Relaxed point defects in ZrSiO4 (I41/amd)

Each is one defect in a periodic cell, named by the atoms that it adds and removes. Nearby atoms may have rearranged, and its site needn't be the most stable one. Unless it was free, the lattice is the bulk crystal's, which may come from another functional.

One Zr vacancy (O64Si16Zr15, charge -2), loosely relaxed in r2SCAN:
95
Lattice="6.6236 -6.6236 5.9887 6.6236 6.6236 5.9887 -6.6236 -6.6236 5.9887" pbc="T T T"
O -1.22 -1.755 2.633
O 1.209 -1.758 2.661
Si -0.015 -1.683 3.725
Zr 3.302 1.656 3.727
O 3.289 -0.437 4.138
O 3.343 -2.865 4.153
O -0.017 -0.422 4.749
O -0.049 -2.876 4.815
Si 3.311 -1.646 5.246
Zr 0.012 -4.93 5.289
O -4.51 -4.98 5.648
O 4.539 1.645 5.629
O 2.098 -4.968 5.716
O 4.532 -4.989 5.654
O -2.08 -4.942 5.68
O 2.106 1.666 5.656
O 1.999 -1.661 6.217
O 4.429 -1.625 6.37
Si -3.313 -4.961 6.731
Si 3.339 -4.978 6.75
Zr 0.008 -1.611 6.729
Si 3.336 1.66 6.723
Zr 6.616 4.957 6.724
O 6.662 -3.858 7.131
O 0.005 -3.708 7.149
O 6.637 2.47 7.11
O 6.604 -6.319 7.25
O -0.002 -6.148 7.188
O 7.003 -0.08 7.713
O -3.312 -6.19 7.794
O 3.369 -6.207 7.812
O -3.312 -3.757 7.817
O 3.315 -3.777 7.828
O 3.318 0.458 7.806
O 3.338 2.883 7.79
Zr -3.301 -8.288 8.228
Zr 3.291 -8.291 8.242
Si 6.628 -5.009 8.218
Si 0.003 -4.912 8.222
Zr 3.353 -1.661 8.151
Si 6.722 1.466 8.363
O -1.22 -8.22 8.637
O 1.202 -1.62 8.637
O 1.217 -8.216 8.656
O -1.239 -1.625 8.664
O 7.676 -1.029 8.653
O 5.174 -1.692 8.931
O 5.421 -4.957 9.324
O 7.852 -5.015 9.308
O -1.233 -4.864 9.263
O 1.237 -4.9 9.265
O 5.434 1.555 9.333
O 7.895 1.731 9.423
Zr 3.333 -4.959 9.732
Si -0.002 -1.603 9.731
Zr 3.3 1.63 9.727
Zr 9.997 1.667 9.748
Si -0.009 -8.235 9.773
Si 6.48 -1.556 9.761
O 9.798 -2.84 10.1
O 3.315 -9.505 10.151
O 3.336 -7.072 10.151
O 3.193 -2.919 10.199
O 3.225 -0.419 10.194
O 9.917 -0.418 10.156
O -0.005 -9.59 10.584
O -0.02 -6.917 10.685
O 6.797 -2.829 10.715
O 0.007 -2.851 10.798
O 0 -0.407 10.826
O 6.557 -0.399 10.904
Zr 0.017 -4.99 11.105
Si 3.314 -8.288 11.244
Zr 6.64 -4.945 11.198
Si 3.276 -1.67 11.216
Si 9.905 -1.649 11.206
Zr 0.021 -11.438 11.281
O 2.099 -5.035 11.64
O 4.545 -4.933 11.649
O 4.597 -8.263 12.266
O 2.08 -1.675 12.328
O 4.529 -1.686 12.264
O 11.147 -1.72 12.255
O 8.716 -1.619 12.316
O 2.198 -8.295 12.383
Si 3.315 -4.96 12.713
Zr 6.624 -1.621 12.76
O 6.634 -6.146 13.103
O 6.635 -3.714 13.128
O 3.343 -6.157 13.804
O 3.298 -3.738 13.78
Zr 3.301 -8.252 14.121
Si 6.641 -4.942 14.206
O 5.403 -4.993 15.242
O 7.88 -4.985 15.24

One Zr vacancy (O64Si16Zr15, atomic moments summing to 1.8 μB), loosely relaxed in r2SCAN:
95
Lattice="6.6236 -6.6236 5.9887 6.6236 6.6236 5.9887 -6.6236 -6.6236 5.9887" pbc="T T T"
O 1.08 -1.766 2.602
O -1.512 -1.697 3.377
Zr 3.287 1.625 3.735
Si 0.074 -1.693 3.84
O 3.297 -2.892 4.142
O 3.278 -0.471 4.139
O 0.143 -2.926 4.872
O 0.154 -0.456 4.867
Si 3.337 -1.678 5.238
Zr 0.003 -5.011 5.273
O 4.521 -4.986 5.642
O 4.548 1.606 5.642
O -4.534 -5.06 5.653
O -2.094 -4.953 5.672
O 2.097 -5.005 5.66
O 2.11 1.659 5.659
O 2.099 -1.688 6.303
O 4.489 -1.675 6.346
Zr 6.708 4.963 6.614
Si -3.329 -4.97 6.727
Si 3.322 -4.994 6.727
Si 3.335 1.64 6.723
Zr 0.087 -1.658 6.769
O 6.647 -3.913 7.136
O -0.006 -3.749 7.143
O 6.487 -0.884 7.133
O 6.597 0.452 7.12
O 6.576 2.825 7.138
O -0.011 -6.193 7.153
O 6.527 -6.393 7.314
O -3.322 -6.192 7.808
O 3.318 -6.226 7.791
O 3.323 -3.789 7.808
O -3.363 -3.72 7.769
O 3.338 0.433 7.801
O 3.329 2.871 7.786
Zr -3.293 -8.311 8.229
Zr 3.142 -8.303 8.157
Si 6.609 -5.057 8.238
Si -0.012 -4.96 8.207
Zr 3.41 -1.681 8.165
Si 6.603 1.734 8.304
O -1.253 -8.272 8.631
O 1.159 -8.265 8.571
O -1.157 -1.633 8.634
O 1.279 -1.637 8.637
O 8.053 -1.662 8.776
O 5.426 -1.617 8.799
O -1.249 -4.913 9.249
O 1.223 -4.912 9.249
O 5.405 -5.026 9.349
O 7.838 -5.016 9.322
O 7.851 1.607 9.288
O 5.389 1.663 9.332
Si -0.026 -8.254 9.74
Zr 3.309 -4.976 9.716
Si 6.76 -1.678 9.718
Si 0.065 -1.609 9.708
Zr 3.25 1.612 9.724
Zr 9.966 1.631 9.733
O 3.366 -2.902 10.138
O 3.338 -0.447 10.146
O 3.143 -9.553 10.174
O 3.153 -7.053 10.176
O 10.074 -2.905 10.182
O 10.081 -0.461 10.188
O 0.022 -9.571 10.613
O 0.01 -6.923 10.61
Si 3.989 -8.309 10.715
O 0.033 -2.856 10.751
O 6.669 -2.897 10.797
O 6.699 -0.458 10.815
O 0.045 -0.417 10.806
Zr -0.008 -4.985 11.095
Zr 6.628 -4.973 11.234
Si 3.355 -1.676 11.189
Zr -0.003 -11.43 11.277
Si 10.033 -1.685 11.25
O 2.056 -4.95 11.641
O 4.513 -5.026 11.653
O 4.528 -8.305 12.214
O 8.745 -1.683 12.248
O 2.142 -1.693 12.277
O 4.549 -1.671 12.285
O 11.195 -1.703 12.401
Si 3.279 -5.019 12.708
Zr 6.602 -1.674 12.697
O 6.619 -6.188 13.136
O 6.611 -3.755 13.14
O 3.234 -6.278 13.738
O 3.3 -3.8 13.789
Si 6.609 -4.975 14.218
Zr 3.397 -8.309 14.296
O 5.364 -5.009 15.244
O 7.851 -5.003 15.249

One Zr vacancy (O64Si16Zr15, charge -3, atomic moments summing to 0.9 μB), loosely relaxed in r2SCAN:
95
Lattice="6.6236 -6.6236 5.9887 6.6236 6.6236 5.9887 -6.6236 -6.6236 5.9887" pbc="T T T"
O -1.23 -1.656 2.689
O 1.234 -1.655 2.69
Si 0.002 -1.654 3.743
Zr 3.321 1.665 3.744
O 3.316 -2.871 4.16
O 3.316 -0.435 4.16
O 0.002 -2.885 4.799
O 0.001 -0.423 4.798
Zr 0.002 -4.966 5.235
Si 3.308 -1.653 5.255
O -4.509 -4.987 5.659
O -2.081 -4.964 5.675
O 2.085 -4.964 5.675
O 4.512 -4.986 5.657
O 2.084 1.657 5.673
O 4.514 1.678 5.659
O 2.015 -1.653 6.248
O 4.447 -1.653 6.364
Si -3.306 -4.97 6.738
Si 3.31 -4.97 6.738
Si 3.309 1.662 6.737
Zr 6.627 4.969 6.722
Zr 0.001 -1.65 6.754
O 6.625 -3.835 7.114
O 6.625 0.525 7.116
O 6.626 -6.266 7.229
O 0.002 -6.183 7.178
O 0.003 -3.753 7.155
O 6.626 2.954 7.228
O -3.312 -6.195 7.802
O 3.315 -6.195 7.801
O -3.291 -3.765 7.817
O 3.294 -3.766 7.818
O 3.294 0.46 7.818
O 3.316 2.887 7.801
Zr -3.309 -8.278 8.237
Zr 3.312 -8.278 8.241
Si 0.002 -4.958 8.248
Si 6.626 -4.974 8.222
Zr 3.394 -1.653 8.157
Si 6.625 1.665 8.225
O -1.222 -8.277 8.627
O 1.225 -8.275 8.625
O -1.225 -1.654 8.657
O 1.23 -1.653 8.657
O 5.297 -1.656 8.871
O 7.955 -1.656 8.872
O 5.407 -4.966 9.316
O 7.844 -4.965 9.317
O -1.237 -4.933 9.286
O 1.241 -4.933 9.286
O 5.405 1.658 9.317
O 7.845 1.657 9.317
Si 0.002 -8.277 9.73
Zr 3.308 -4.958 9.733
Si 0.002 -1.654 9.732
Si 6.625 -1.654 9.737
Zr 3.304 1.651 9.733
Zr 9.945 1.652 9.73
O 3.31 -9.497 10.15
O 3.313 -7.057 10.149
O 3.284 -2.89 10.175
O 9.967 -2.891 10.175
O 3.285 -0.417 10.175
O 9.967 -0.417 10.175
O 0.003 -9.608 10.592
O 0.001 -6.946 10.593
O 0.002 -2.881 10.806
O 6.625 -2.878 10.838
O 0.001 -0.427 10.807
O 6.625 -0.43 10.838
Si 3.32 -8.277 11.242
Zr 6.623 -4.966 11.227
Si 3.308 -1.653 11.216
Si 9.943 -1.654 11.216
Zr 0.002 -11.504 11.305
Zr 0.002 -5.048 11.302
O 2.113 -4.947 11.648
O 4.542 -4.966 11.663
O 4.612 -8.279 12.237
O 2.103 -1.653 12.307
O 4.533 -1.653 12.285
O 8.719 -1.654 12.285
O 11.148 -1.654 12.308
O 2.18 -8.273 12.351
Si 3.318 -4.961 12.727
Zr 6.624 -1.655 12.728
O 6.625 -6.176 13.144
O 6.627 -3.747 13.169
O 3.334 -6.164 13.806
O 3.311 -3.735 13.79
Zr 3.235 -8.275 14.146
Si 6.625 -4.972 14.238
O 5.387 -4.997 15.277
O 7.863 -4.998 15.277

One Zr vacancy (O64Si16Zr15, charge -1, atomic moments summing to 0.9 μB), loosely relaxed in r2SCAN:
95
Lattice="6.6236 -6.6236 5.9887 6.6236 6.6236 5.9887 -6.6236 -6.6236 5.9887" pbc="T T T"
O -1.213 -1.745 2.634
O 1.215 -1.75 2.661
Si -0.007 -1.675 3.728
Zr 3.306 1.665 3.724
O 3.292 -0.433 4.144
O 3.353 -2.873 4.166
O -0.035 -2.865 4.822
O -0.007 -0.415 4.753
Si 3.3 -1.647 5.232
Zr 0.014 -4.931 5.291
O 4.541 1.642 5.626
O -4.524 -4.977 5.66
O 2.103 -4.971 5.71
O 4.542 -4.987 5.661
O -2.087 -4.94 5.674
O 2.106 1.667 5.654
O 2.032 -1.655 6.249
O 4.464 -1.615 6.352
Si -3.313 -4.96 6.733
Si 3.338 -4.98 6.748
Zr -0.002 -1.611 6.731
Si 3.336 1.656 6.716
Zr 6.615 4.946 6.727
O 6.649 -3.837 7.13
O 0.01 -3.707 7.148
O 6.638 2.472 7.11
O 6.607 -6.3 7.226
O -0.002 -6.151 7.187
O 7.006 -0.078 7.712
O -3.308 -6.189 7.797
O 3.365 -6.201 7.816
O -3.312 -3.753 7.815
O 3.321 -3.761 7.813
O 3.33 0.434 7.785
O 3.34 2.868 7.796
Zr -3.295 -8.286 8.22
Zr 3.294 -8.291 8.24
Si 6.628 -5.011 8.218
Si 0.004 -4.914 8.22
Zr 3.314 -1.671 8.217
Si 6.724 1.468 8.363
O -1.22 -8.226 8.638
O 1.191 -1.624 8.644
O 7.67 -1.035 8.647
O 1.218 -8.227 8.659
O -1.246 -1.631 8.661
O 5.164 -1.688 8.923
O 7.853 -5.007 9.296
O -1.229 -4.863 9.264
O 1.24 -4.903 9.264
O 5.417 -4.95 9.311
O 5.434 1.558 9.332
O 7.895 1.736 9.425
Zr 3.33 -4.966 9.738
Si -0.017 -1.615 9.734
Zr 3.315 1.64 9.732
Zr 9.992 1.655 9.744
Si -0.008 -8.235 9.768
Si 6.472 -1.553 9.757
O 3.336 -7.073 10.148
O 9.797 -2.838 10.098
O 3.318 -9.506 10.151
O 3.181 -2.912 10.194
O 3.214 -0.417 10.194
O 9.921 -0.419 10.159
O -0.002 -9.592 10.593
O -0.02 -6.926 10.688
O 6.788 -2.827 10.71
O 0.001 -2.856 10.805
O -0.008 -0.417 10.825
O 6.552 -0.396 10.898
Zr 0.02 -4.988 11.109
Si 3.315 -8.288 11.243
Zr 6.642 -4.936 11.199
Si 3.271 -1.668 11.222
Si 9.903 -1.651 11.21
Zr 0.018 -11.49 11.253
O 2.101 -5.031 11.639
O 4.547 -4.93 11.646
O 4.595 -8.259 12.265
O 2.075 -1.672 12.33
O 4.526 -1.686 12.263
O 11.145 -1.721 12.26
O 8.714 -1.621 12.319
O 2.193 -8.296 12.378
Si 3.318 -4.959 12.713
Zr 6.621 -1.622 12.752
O 6.639 -6.148 13.106
O 6.635 -3.714 13.129
O 3.345 -6.158 13.803
O 3.301 -3.739 13.785
Zr 3.296 -8.25 14.123
Si 6.64 -4.942 14.202
O 7.879 -4.982 15.245
O 5.411 -4.997 15.252

One Zr vacancy (O64Si16Zr15, charge +2), loosely relaxed in r2SCAN:
95
Lattice="6.6236 -6.6236 5.9887 6.6236 6.6236 5.9887 -6.6236 -6.6236 5.9887" pbc="T T T"
O -1.081 -1.8 2.603
O 1.483 -1.708 3.404
Zr 3.302 1.646 3.739
Si -0.097 -1.695 3.856
O 3.503 -2.9 4.186
O 3.429 -0.409 4.213
Si 2.619 -1.684 4.752
O -0.222 -2.875 4.945
O -0.224 -0.447 4.864
Zr -0.026 -4.951 5.223
O -4.525 -4.978 5.662
O -2.101 -4.991 5.672
O 4.503 -5.045 5.672
O 2.06 -4.923 5.664
O 2.097 1.653 5.672
O 4.594 1.651 5.679
O 2.043 -1.68 6.238
O 6.664 -0.14 6.259
Si -3.324 -4.966 6.743
Si 3.287 -4.959 6.729
Si 3.341 1.616 6.731
Zr 6.542 4.972 6.659
Zr -0.136 -1.641 6.785
O 0.012 -6.152 7.065
O 6.61 -3.908 7.098
O 6.668 2.779 7.068
O -0.028 -3.718 7.214
O 6.698 -6.379 7.318
O 6.549 0.156 7.665
O -3.327 -6.201 7.807
O 3.289 -6.186 7.8
O -3.329 -3.758 7.828
O 3.292 -3.73 7.798
O 3.395 0.356 7.759
O 3.289 2.834 7.818
Zr -3.167 -8.274 8.166
Zr 3.303 -8.292 8.201
Si -0.003 -4.991 8.197
Si 6.634 -5.026 8.22
Zr 3.256 -1.675 8.318
Si 6.62 1.722 8.28
O -1.172 -8.122 8.553
O -1.286 -1.563 8.643
O 1.138 -1.554 8.613
O 1.283 -8.152 8.654
O 7.891 -1.856 8.827
O 5.179 -1.827 8.775
Si 0.034 -9.042 9.105
O -1.199 -5.047 9.298
O 1.202 -5.04 9.292
O 5.404 -4.994 9.302
O 7.828 -5.031 9.342
O 5.383 1.742 9.312
O 7.828 1.806 9.341
Si 6.527 -1.751 9.635
Zr 3.333 -4.96 9.712
Si -0.064 -1.54 9.691
Zr 9.952 1.635 9.744
Zr 3.289 1.615 9.755
O 3.221 -9.496 10.149
O 3.404 -7.055 10.096
O 3.082 -2.905 10.198
O 10.025 -2.916 10.186
O 3.192 -0.463 10.191
O 9.877 -0.451 10.177
O -0.039 -9.722 10.498
O -0.032 -2.814 10.717
O 6.559 -0.454 10.689
O 6.546 -2.904 10.87
O -0.047 -0.435 10.866
Zr 6.608 -4.995 11.146
Zr 0.009 -4.767 11.075
Si 3.285 -8.248 11.16
Si 9.908 -1.683 11.218
Zr -0.017 -11.567 11.321
Si 3.192 -1.682 11.255
O 2.06 -5.018 11.636
O 4.516 -4.922 11.658
O 0.588 -8.008 12.058
O 4.485 -1.671 12.242
O 2.034 -8.018 12.286
O 8.687 -1.702 12.28
O 11.117 -1.67 12.307
O 4.36 -8.29 12.354
O 2.031 -1.691 12.418
Zr 6.613 -1.519 12.531
Si 3.283 -4.971 12.726
O 6.606 -6.059 13.052
O 6.638 -3.515 13.734
O 3.227 -6.173 13.819
O 3.323 -3.733 13.784
Zr 3.166 -8.287 14.301
Si 6.621 -5.073 14.314
O 5.362 -5.186 15.299
O 7.881 -5.186 15.299

One Zr vacancy (O64Si16Zr15, charge +4), loosely relaxed in r2SCAN:
95
Lattice="6.6236 -6.6236 5.9887 6.6236 6.6236 5.9887 -6.6236 -6.6236 5.9887" pbc="T T T"
O -1.22 -1.713 2.664
O 1.268 -1.7 2.727
Si -0.01 -1.692 3.723
Zr 3.322 1.717 3.725
O 3.334 -2.904 4.158
O 3.268 -0.397 4.173
O 0.067 -2.887 4.82
O 0.056 -0.472 4.796
Si 2.842 -1.666 4.971
Zr 0.006 -4.961 5.206
O -2.07 -4.947 5.634
O 2.088 -4.929 5.644
O 4.527 1.661 5.621
O -4.505 -4.977 5.666
O 4.535 -4.952 5.686
O 2.064 1.689 5.675
O 2.168 -1.663 6.379
Si -3.279 -4.959 6.722
Si 3.3 -4.921 6.733
Zr -0.076 -1.644 6.75
Si 3.314 1.642 6.719
Zr 6.59 4.974 6.745
O 6.541 -1.038 6.833
O 6.535 0.527 6.955
O 0.011 -6.13 7.088
O 6.662 -3.82 7.123
O 5.45 -1.531 7.138
O 6.644 2.842 7.123
O 6.643 -6.272 7.225
O 0.002 -3.705 7.18
O -3.282 -6.18 7.791
O 3.283 -6.147 7.801
O -3.258 -3.744 7.798
O 3.323 -3.678 7.79
O 3.375 0.376 7.756
O 3.287 2.85 7.812
Zr -3.283 -8.264 8.133
Zr 3.291 -8.262 8.205
Si 0.009 -4.957 8.209
Si 6.648 -4.995 8.216
Si 6.626 1.661 8.225
Zr 3.126 -1.641 8.366
O -1.252 -8.134 8.64
O -1.279 -1.586 8.62
O 1.233 -8.13 8.666
O 1.125 -1.578 8.673
O 5.29 -1.792 8.792
O 7.911 -1.688 8.813
Si -0.011 -9.008 9.186
O -1.19 -5.025 9.308
O 1.211 -4.983 9.304
O 5.42 -4.988 9.285
O 7.859 -4.983 9.299
O 5.409 1.628 9.271
O 7.851 1.584 9.258
Zr 3.328 -4.976 9.715
Si -0.112 -1.573 9.734
Zr 9.944 1.595 9.717
Zr 3.314 1.662 9.722
Si 6.664 -1.734 9.76
O 3.275 -9.495 10.123
O 3.377 -7.046 10.127
O 3.211 -2.872 10.165
O 9.977 -2.882 10.155
O 3.271 -0.438 10.171
O 9.93 -0.428 10.169
O -0.055 -9.653 10.605
O -0.056 -2.83 10.773
O 6.563 -0.451 10.76
O 6.586 -2.911 10.892
O -0.059 -0.436 10.869
Zr 6.629 -5.03 11.13
Zr 0.005 -4.789 11.129
Si 3.324 -8.271 11.189
Si 3.271 -1.659 11.239
Si 9.926 -1.665 11.218
Zr 0.018 -11.585 11.298
O 2.09 -4.968 11.617
O 4.557 -4.915 11.637
O 4.594 -8.304 12.209
O 2.168 -8.221 12.3
O 2.062 -1.663 12.314
O 4.521 -1.664 12.266
O 8.686 -1.661 12.27
O 11.13 -1.665 12.313
Zr 6.615 -1.507 12.638
Si 3.318 -4.958 12.692
O 6.62 -6.059 13.056
O 3.309 -6.2 13.742
O 3.336 -3.756 13.789
O 6.623 -3.486 13.793
Zr 3.223 -8.286 14.17
Si 6.627 -5.056 14.308
O 5.373 -5.161 15.315
O 7.874 -5.168 15.322

One Zr vacancy (O64Si16Zr15, charge +1, atomic moments summing to 0.8 μB), loosely relaxed in r2SCAN:
95
Lattice="6.6236 -6.6236 5.9887 6.6236 6.6236 5.9887 -6.6236 -6.6236 5.9887" pbc="T T T"
O 1.08 -1.753 2.594
O -1.5 -1.682 3.379
Zr 3.3 1.639 3.731
Si 0.082 -1.675 3.838
O 3.314 -2.882 4.143
O 3.273 -0.457 4.127
O 0.162 -2.893 4.889
O 0.178 -0.438 4.867
Si 3.339 -1.665 5.21
Zr 0.017 -4.979 5.283
O -4.529 -5.044 5.649
O 4.53 -5.001 5.638
O 4.56 1.623 5.638
O 2.108 -5.003 5.675
O -2.087 -4.911 5.666
O 2.124 1.677 5.651
O 2.145 -1.667 6.306
O 4.585 -1.625 6.266
Zr 6.693 4.933 6.621
Si 3.336 -4.994 6.732
Si -3.325 -4.933 6.719
Si 3.35 1.649 6.718
Zr 0.122 -1.643 6.761
O 6.66 -3.892 7.124
O 6.574 2.785 7.145
O -0.013 -6.181 7.161
O 0.008 -3.732 7.163
O 6.808 0.379 7.219
O 6.53 -6.371 7.265
O 7.288 -1.005 7.283
O -3.39 -3.657 7.74
O -3.296 -6.153 7.803
O 3.334 -6.22 7.8
O 3.346 -3.769 7.793
O 3.35 0.421 7.779
O 3.339 2.872 7.792
Zr -3.295 -8.29 8.203
Zr 3.142 -8.296 8.164
Si -0.008 -4.952 8.224
Si 6.619 -5.05 8.22
Zr 3.398 -1.681 8.212
Si 6.666 1.673 8.304
O -1.254 -8.263 8.623
O 1.154 -8.274 8.588
O 1.269 -1.639 8.634
O 7.826 -1.325 8.583
O -1.155 -1.638 8.654
O 5.282 -1.647 8.826
O 5.421 -5.018 9.338
O 7.853 -5.033 9.299
O -1.246 -4.893 9.264
O 1.23 -4.934 9.267
O 5.427 1.64 9.329
O 7.884 1.66 9.342
Si -0.037 -8.253 9.737
Zr 3.317 -4.966 9.726
Si 0.084 -1.63 9.728
Si 6.548 -1.627 9.727
Zr 3.287 1.624 9.726
Zr 9.978 1.65 9.739
O 9.95 -2.858 10.126
O 3.153 -9.543 10.185
O 3.161 -7.045 10.186
O 3.274 -2.902 10.158
O 10.015 -0.462 10.152
O 3.28 -0.431 10.162
O -0.006 -9.571 10.631
O 0.008 -6.942 10.628
Si 4 -8.296 10.724
O 6.764 -2.871 10.73
O 0.042 -2.874 10.766
O 0.046 -0.429 10.809
O 6.649 -0.435 10.821
Zr 0.022 -5.021 11.151
Zr 6.651 -4.959 11.215
Si 3.321 -1.668 11.194
Si 9.988 -1.669 11.24
Zr 0.009 -11.493 11.282
O 4.544 -5.002 11.647
O 2.092 -4.944 11.638
O 4.553 -8.282 12.226
O 2.128 -1.671 12.305
O 4.546 -1.679 12.261
O 8.728 -1.651 12.265
O 11.177 -1.708 12.364
Si 3.311 -4.995 12.704
Zr 6.6 -1.654 12.703
O 6.641 -6.18 13.141
O 6.618 -3.739 13.118
O 3.275 -6.263 13.732
O 3.315 -3.783 13.793
Si 6.622 -4.954 14.21
Zr 3.499 -8.271 14.26
O 5.383 -5.006 15.247
O 7.859 -4.96 15.256

One Zr vacancy (O64Si16Zr15, charge +3, atomic moments summing to 0.8 μB), loosely relaxed in r2SCAN:
95
Lattice="6.6236 -6.6236 5.9887 6.6236 6.6236 5.9887 -6.6236 -6.6236 5.9887" pbc="T T T"
O -1.058 -1.775 2.586
O 1.496 -1.706 3.405
Zr 3.317 1.653 3.746
Si -0.083 -1.697 3.849
O 3.508 -2.902 4.188
O 3.438 -0.405 4.214
Si 2.631 -1.679 4.754
O -0.217 -2.881 4.932
O -0.219 -0.446 4.853
Zr -0.027 -4.959 5.223
O 2.085 -4.928 5.645
O -2.129 -4.991 5.657
O 4.556 -4.982 5.735
O -4.577 -4.918 5.722
O 2.09 1.656 5.671
O 4.586 1.658 5.676
O 2.047 -1.678 6.237
O 6.693 -0.136 6.242
Zr 6.544 4.946 6.649
Si 3.285 -4.946 6.741
Si 3.335 1.619 6.731
Si -3.326 -4.952 6.756
Zr -0.131 -1.649 6.779
O 0.01 -6.156 7.059
O 6.675 2.77 7.071
O 6.681 -6.324 7.237
O 6.603 -3.819 7.163
O -0.026 -3.729 7.2
O 6.426 0.151 7.629
O -3.324 -6.194 7.808
O 3.283 -6.181 7.799
O -3.318 -3.748 7.839
O 3.268 -3.721 7.808
O 3.38 0.365 7.768
O 3.289 2.836 7.822
Zr -3.158 -8.266 8.168
Zr 3.298 -8.283 8.203
Si 6.629 -5.074 8.247
Si -0.005 -4.996 8.192
Zr 3.243 -1.669 8.321
Si 6.616 1.699 8.272
O -1.167 -8.127 8.562
O -1.286 -1.581 8.64
O 1.138 -1.574 8.608
O 1.284 -8.161 8.664
O 5.179 -1.865 8.779
O 7.88 -1.855 8.803
Si 0.035 -9.048 9.122
O -1.2 -5.045 9.295
O 1.197 -5.046 9.292
O 5.391 -4.992 9.279
O 7.834 -5.041 9.323
O 5.386 1.73 9.315
O 7.83 1.774 9.329
Si 6.527 -1.763 9.64
Zr 3.31 -4.954 9.718
Si -0.063 -1.576 9.683
Zr 3.295 1.631 9.743
Zr 9.945 1.648 9.729
O 3.232 -9.493 10.147
O 3.409 -7.051 10.096
O 3.073 -2.894 10.202
O 10.013 -2.905 10.186
O 3.188 -0.446 10.2
O 9.887 -0.436 10.184
O -0.038 -9.744 10.513
O -0.035 -2.832 10.726
O 6.555 -0.465 10.686
O -0.043 -0.461 10.848
O 6.561 -2.912 10.875
Zr 0.006 -4.786 11.075
Zr -0.016 -11.628 11.246
Si 3.296 -8.246 11.16
Zr 6.608 -4.997 11.161
Si 9.906 -1.675 11.222
Si 3.19 -1.672 11.26
O 2.067 -5.011 11.632
O 4.524 -4.913 11.654
O 0.61 -8.007 12.049
O 4.485 -1.67 12.244
O 2.049 -8.03 12.293
O 8.688 -1.692 12.286
O 11.123 -1.664 12.306
O 4.371 -8.29 12.355
O 2.027 -1.675 12.424
Zr 6.614 -1.529 12.546
Si 3.289 -4.965 12.722
O 6.607 -6.064 13.051
O 6.637 -3.524 13.746
O 3.236 -6.167 13.817
O 3.326 -3.732 13.789
Zr 3.183 -8.28 14.301
Si 6.621 -5.081 14.31
O 5.374 -5.207 15.318
O 7.867 -5.203 15.321
